Relaxed structures from a DFT study of the reaction SiH3CH3(g) → SiH2CH3* + H* (dissociative adsorption) at the two atoms of one dimer (bare Si and bare Si) on clean Si0.5Ge0.5(001)-2×1

They can include metastable forms and reference structures, such as a clean host or a free molecule. Learned potentials proposed many of the starting structures, and made any amorphous part.

A slab (CGe55H38Si58), relaxed in r2SCAN+rVV10 with the first 64 atoms held:
152
Lattice="15.6879 0 0 0 15.6879 0 0 0 27.5" pbc="T T F"
H 1.961 0.828 6.032
H 5.883 0.79 6
H 9.805 0.828 6.032
H 13.727 0.79 6
H 1.961 3.094 6.032
H 5.883 3.132 6
H 9.805 3.094 6.032
H 13.727 3.132 6
H 1.961 4.75 6.032
H 5.883 4.75 6.032
H 9.805 4.712 6
H 13.727 4.712 6
H 1.961 7.016 6.032
H 5.883 7.016 6.032
H 9.805 7.054 6
H 13.727 7.054 6
H 1.961 8.634 6
H 5.883 8.634 6
H 9.805 8.634 6
H 13.727 8.672 6.032
H 13.727 10.938 6.032
H 1.961 10.976 6
H 5.883 10.976 6
H 9.805 10.976 6
H 1.961 12.594 6.032
H 5.883 12.594 6.032
H 9.805 12.556 6
H 13.727 12.594 6.032
H 1.961 14.86 6.032
H 5.883 14.86 6.032
H 9.805 14.898 6
H 13.727 14.86 6.032
Si 1.961 1.961 7
Ge 5.883 1.961 7
Si 9.805 1.961 7
Ge 13.727 1.961 7
Si 1.961 5.883 7
Si 5.883 5.883 7
Ge 9.805 5.883 7
Ge 13.727 5.883 7
Ge 1.961 9.805 7
Ge 5.883 9.805 7
Ge 9.805 9.805 7
Si 13.727 9.805 7
Si 1.961 13.727 7
Si 5.883 13.727 7
Ge 9.805 13.727 7
Si 13.727 13.727 7
Si 0 1.961 8.387
Ge 3.922 1.961 8.387
Si 7.844 1.961 8.387
Ge 11.766 1.961 8.387
Ge 0 5.883 8.387
Si 3.922 5.883 8.387
Ge 7.844 5.883 8.387
Ge 11.766 5.883 8.387
Ge 0 9.805 8.387
Si 3.922 9.805 8.387
Si 7.844 9.805 8.387
Si 11.766 9.805 8.387
Ge 0 13.727 8.387
Ge 3.922 13.727 8.387
Si 7.844 13.727 8.387
Si 11.766 13.727 8.387
Si 7.823 0.001 9.732
Si 3.978 3.946 9.731
Si 7.859 11.763 9.716
Si 11.798 11.766 9.717
Ge 3.907 -0.001 9.817
Si 15.625 0.03 9.756
Ge 7.835 3.896 9.779
Si 11.848 3.921 9.764
Ge 15.646 3.891 9.788
Ge 3.904 7.846 9.764
Si 15.654 7.843 9.766
Ge 7.81 7.871 9.792
Ge 11.766 7.879 9.79
Ge 3.965 11.736 9.779
Si 15.684 11.767 9.762
Ge 11.78 15.655 9.805
Si 1.956 11.743 11.037
Si 9.827 11.772 10.996
Si 1.878 0.03 11.063
Ge 2.024 3.887 11.058
Ge 9.879 3.888 11.069
Si 1.899 7.878 11.057
Si 9.783 7.902 11.101
Si 9.751 15.668 11.072
Si 13.736 0.001 11.231
Si 13.719 3.897 11.236
Ge 13.742 7.866 11.247
Ge 5.961 11.751 11.232
Ge 13.744 11.777 11.203
Ge 5.903 15.68 11.244
Ge 5.869 3.924 11.251
Ge 5.845 7.855 11.278
Si 9.791 13.694 12.348
Si 1.957 1.933 12.422
Si 9.795 1.915 12.403
Ge 1.949 5.904 12.417
Ge 9.821 5.917 12.419
Si 1.946 9.824 12.369
Si 9.807 9.867 12.374
Ge 1.944 13.722 12.383
Si 13.7 1.953 12.6
Si 13.763 13.749 12.622
Ge 5.837 1.956 12.726
Ge 5.873 5.884 12.742
Ge 13.742 5.856 12.691
Si 13.757 9.828 12.656
Ge 5.911 13.71 12.722
Ge 5.885 9.814 12.754
Ge 0.037 1.892 13.925
Ge 11.68 2.106 13.94
Si 0.105 9.744 13.887
Si 3.745 9.902 13.93
Ge 11.689 9.9 13.921
Ge 11.691 13.58 13.874
Si 0.055 13.824 13.949
Si 8.012 13.796 13.944
Ge 7.971 1.82 13.974
Si 3.753 2.035 13.969
Si 0.094 6.009 13.985
Ge 7.975 6.029 14.023
Si 8.009 9.736 13.959
Si 3.812 13.571 13.959
Ge 11.692 5.747 14.07
Ge 3.809 5.771 14.092
Si 0.932 3.954 14.701
Si 10.779 7.841 14.689
Si 2.869 7.865 14.69
Si 0.95 11.793 14.651
Si 8.887 11.768 14.694
Ge 10.786 15.67 14.711
Ge 2.928 15.631 14.756
Ge 8.847 3.917 14.949
Si 0.63 7.906 15.332
Si 8.567 7.93 15.423
Si 8.499 15.61 15.425
Ge 3.239 11.739 15.503
Ge 0.525 15.668 15.54
Ge 3.199 3.838 15.577
Si 11.233 3.879 15.57
Ge 11.185 11.762 15.552
H 5.892 1.9 16.549
H 6.07 4.966 16.628
H 8.205 3.861 16.752
Si 6.831 3.995 17.444
C 6.068 2.31 17.545
H 6.713 1.619 18.09
H 5.105 2.377 18.057
H 7.181 4.572 18.762

A slab (CGe55H38Si58), relaxed in r2SCAN+rVV10 with the first 64 atoms held:
152
Lattice="15.6879 0 0 0 15.6879 0 0 0 27.5" pbc="T T F"
H 1.961 0.828 6.032
H 5.883 0.79 6
H 9.805 0.828 6.032
H 13.727 0.79 6
H 1.961 3.094 6.032
H 5.883 3.132 6
H 9.805 3.094 6.032
H 13.727 3.132 6
H 1.961 4.75 6.032
H 5.883 4.75 6.032
H 9.805 4.712 6
H 13.727 4.712 6
H 1.961 7.016 6.032
H 5.883 7.016 6.032
H 9.805 7.054 6
H 13.727 7.054 6
H 1.961 8.634 6
H 5.883 8.634 6
H 9.805 8.634 6
H 13.727 8.672 6.032
H 13.727 10.938 6.032
H 1.961 10.976 6
H 5.883 10.976 6
H 9.805 10.976 6
H 1.961 12.594 6.032
H 5.883 12.594 6.032
H 9.805 12.556 6
H 13.727 12.594 6.032
H 1.961 14.86 6.032
H 5.883 14.86 6.032
H 9.805 14.898 6
H 13.727 14.86 6.032
Si 1.961 1.961 7
Ge 5.883 1.961 7
Si 9.805 1.961 7
Ge 13.727 1.961 7
Si 1.961 5.883 7
Si 5.883 5.883 7
Ge 9.805 5.883 7
Ge 13.727 5.883 7
Ge 1.961 9.805 7
Ge 5.883 9.805 7
Ge 9.805 9.805 7
Si 13.727 9.805 7
Si 1.961 13.727 7
Si 5.883 13.727 7
Ge 9.805 13.727 7
Si 13.727 13.727 7
Si 0 1.961 8.387
Ge 3.922 1.961 8.387
Si 7.844 1.961 8.387
Ge 11.766 1.961 8.387
Ge 0 5.883 8.387
Si 3.922 5.883 8.387
Ge 7.844 5.883 8.387
Ge 11.766 5.883 8.387
Ge 0 9.805 8.387
Si 3.922 9.805 8.387
Si 7.844 9.805 8.387
Si 11.766 9.805 8.387
Ge 0 13.727 8.387
Ge 3.922 13.727 8.387
Si 7.844 13.727 8.387
Si 11.766 13.727 8.387
Si 7.823 0.001 9.732
Si 3.977 3.947 9.73
Si 7.858 11.763 9.717
Si 11.797 11.767 9.718
Ge 3.908 -0.001 9.817
Si 15.627 0.03 9.758
Ge 7.834 3.896 9.779
Si 11.85 3.922 9.762
Ge 15.647 3.891 9.788
Ge 3.903 7.845 9.765
Si 15.653 7.843 9.766
Ge 7.808 7.871 9.793
Ge 11.764 7.879 9.791
Ge 3.964 11.736 9.779
Si 15.684 11.767 9.762
Ge 11.784 15.653 9.802
Si 1.955 11.741 11.037
Si 9.826 11.772 10.997
Si 1.879 0.029 11.066
Ge 2.025 3.886 11.058
Ge 9.881 3.888 11.065
Si 1.898 7.873 11.061
Si 9.78 7.9 11.103
Si 9.756 15.662 11.065
Si 13.737 0.002 11.231
Si 13.719 3.899 11.236
Ge 13.74 7.869 11.247
Ge 5.959 11.752 11.233
Ge 13.742 11.779 11.204
Ge 5.903 15.681 11.244
Ge 5.867 3.924 11.25
Ge 5.843 7.854 11.281
Si 9.788 13.694 12.35
Si 1.961 1.934 12.423
Si 9.804 1.909 12.387
Ge 1.948 5.899 12.425
Ge 9.818 5.913 12.421
Si 1.944 9.821 12.368
Si 9.805 9.867 12.374
Ge 1.943 13.719 12.384
Si 13.702 1.955 12.6
Si 13.761 13.752 12.623
Ge 5.837 1.958 12.726
Ge 5.868 5.882 12.745
Ge 13.74 5.859 12.69
Si 13.757 9.83 12.655
Ge 5.91 13.711 12.723
Ge 5.882 9.814 12.754
Ge 7.985 1.825 13.947
Ge 0.04 1.902 13.921
Ge 11.68 2.106 13.937
Si 0.106 9.749 13.885
Si 3.742 9.898 13.929
Ge 11.688 9.905 13.921
Ge 11.686 13.587 13.876
Si 8.008 13.805 13.949
Si 3.755 2.033 13.974
Si 0.087 6.021 13.992
Ge 7.971 6.025 14.029
Si 8.005 9.741 13.958
Si 3.812 13.567 13.96
Si 0.053 13.83 13.951
Ge 3.808 5.763 14.104
Ge 11.691 5.751 14.07
Si 0.92 3.966 14.71
Si 10.779 7.846 14.687
Si 2.865 7.86 14.69
Si 0.948 11.8 14.652
Si 8.883 11.774 14.695
Ge 10.777 15.676 14.716
Ge 2.927 15.628 14.755
Ge 8.853 3.911 14.946
Si 0.627 7.914 15.339
Si 8.567 7.934 15.415
Si 8.484 15.63 15.425
Ge 3.237 11.735 15.504
Ge 0.526 15.676 15.538
Ge 3.189 3.828 15.59
Si 11.24 3.88 15.57
Ge 11.181 11.767 15.551
H 6.031 2.783 16.225
H 8.131 3.831 16.732
H 6.144 5.171 16.762
Si 6.624 3.814 17.103
C 6.514 3.396 18.908
H 6.96 2.422 19.107
H 5.463 3.361 19.203
H 7.018 4.146 19.518

A slab (CGe55H38Si58), relaxed in r2SCAN+rVV10 with the first 64 atoms held:
152
Lattice="15.6879 0 0 0 15.6879 0 0 0 27.5" pbc="T T F"
H 1.961 0.828 6.032
H 5.883 0.79 6
H 9.805 0.828 6.032
H 13.727 0.79 6
H 1.961 3.094 6.032
H 5.883 3.132 6
H 9.805 3.094 6.032
H 13.727 3.132 6
H 1.961 4.75 6.032
H 5.883 4.75 6.032
H 9.805 4.712 6
H 13.727 4.712 6
H 1.961 7.016 6.032
H 5.883 7.016 6.032
H 9.805 7.054 6
H 13.727 7.054 6
H 1.961 8.634 6
H 5.883 8.634 6
H 9.805 8.634 6
H 13.727 8.672 6.032
H 13.727 10.938 6.032
H 1.961 10.976 6
H 5.883 10.976 6
H 9.805 10.976 6
H 1.961 12.594 6.032
H 5.883 12.594 6.032
H 9.805 12.556 6
H 13.727 12.594 6.032
H 1.961 14.86 6.032
H 5.883 14.86 6.032
H 9.805 14.898 6
H 13.727 14.86 6.032
Si 1.961 1.961 7
Ge 5.883 1.961 7
Si 9.805 1.961 7
Ge 13.727 1.961 7
Si 1.961 5.883 7
Si 5.883 5.883 7
Ge 9.805 5.883 7
Ge 13.727 5.883 7
Ge 1.961 9.805 7
Ge 5.883 9.805 7
Ge 9.805 9.805 7
Si 13.727 9.805 7
Si 1.961 13.727 7
Si 5.883 13.727 7
Ge 9.805 13.727 7
Si 13.727 13.727 7
Si 0 1.961 8.387
Ge 3.922 1.961 8.387
Si 7.844 1.961 8.387
Ge 11.766 1.961 8.387
Ge 0 5.883 8.387
Si 3.922 5.883 8.387
Ge 7.844 5.883 8.387
Ge 11.766 5.883 8.387
Ge 0 9.805 8.387
Si 3.922 9.805 8.387
Si 7.844 9.805 8.387
Si 11.766 9.805 8.387
Ge 0 13.727 8.387
Ge 3.922 13.727 8.387
Si 7.844 13.727 8.387
Si 11.766 13.727 8.387
Si 7.823 0.001 9.732
Si 3.978 3.946 9.73
Si 7.858 11.763 9.716
Si 11.798 11.766 9.717
Ge 3.906 -0.001 9.816
Si 15.625 0.03 9.757
Ge 7.836 3.896 9.779
Si 11.849 3.921 9.765
Ge 15.647 3.891 9.788
Ge 3.903 7.846 9.763
Si 15.654 7.843 9.766
Ge 7.811 7.871 9.792
Ge 11.767 7.879 9.791
Ge 3.964 11.736 9.778
Si 15.684 11.767 9.762
Ge 11.781 15.656 9.806
Si 1.955 11.743 11.036
Si 9.827 11.773 10.994
Si 1.878 0.03 11.063
Ge 2.025 3.886 11.058
Ge 9.88 3.888 11.07
Si 1.899 7.877 11.058
Si 9.783 7.903 11.102
Si 9.751 15.67 11.072
Si 13.737 0.003 11.234
Ge 5.869 3.923 11.249
Si 13.72 3.897 11.237
Ge 5.96 11.751 11.231
Ge 13.743 11.777 11.203
Ge 5.903 15.68 11.241
Ge 5.844 7.856 11.275
Ge 13.743 7.864 11.25
Si 9.79 13.694 12.346
Si 1.959 1.932 12.422
Si 9.795 1.915 12.406
Ge 1.95 5.903 12.419
Ge 9.823 5.918 12.421
Si 1.946 9.824 12.368
Si 9.807 9.869 12.373
Ge 1.942 13.722 12.382
Si 13.704 1.955 12.606
Si 13.763 13.749 12.623
Ge 5.836 1.954 12.723
Ge 5.87 5.886 12.736
Ge 13.746 5.853 12.695
Si 13.758 9.828 12.656
Ge 5.909 13.709 12.719
Ge 5.884 9.813 12.751
Ge 0.044 1.897 13.93
Ge 11.68 2.106 13.945
Si 0.106 9.743 13.887
Si 3.744 9.898 13.928
Ge 11.689 9.901 13.92
Ge 11.688 13.581 13.874
Si 0.055 13.823 13.95
Si 8.009 13.794 13.939
Ge 7.965 1.822 13.974
Si 3.757 2.031 13.968
Si 0.1 6.002 13.991
Ge 7.969 6.033 14.02
Si 8.007 9.736 13.956
Si 3.811 13.568 13.957
Ge 11.694 5.748 14.075
Ge 3.813 5.766 14.094
Si 0.951 11.792 14.65
Si 0.952 3.953 14.715
Si 10.778 7.842 14.687
Si 2.871 7.86 14.69
Si 8.886 11.767 14.693
Ge 10.782 15.671 14.714
Ge 2.928 15.629 14.754
Ge 8.84 3.921 14.937
Si 0.633 7.904 15.33
Si 8.565 7.932 15.421
Si 8.492 15.609 15.418
Ge 3.24 11.736 15.501
Ge 0.527 15.667 15.54
Ge 3.228 3.83 15.589
Si 11.22 3.88 15.569
Ge 11.183 11.763 15.552
H 8.061 3.98 16.654
H 5.97 4.043 17.776
Si 7.418 3.887 18.045
H 7.527 1.429 18.162
C 7.885 2.253 18.781
H 7.958 5.056 18.774
H 8.968 2.163 18.872
H 7.448 2.154 19.778
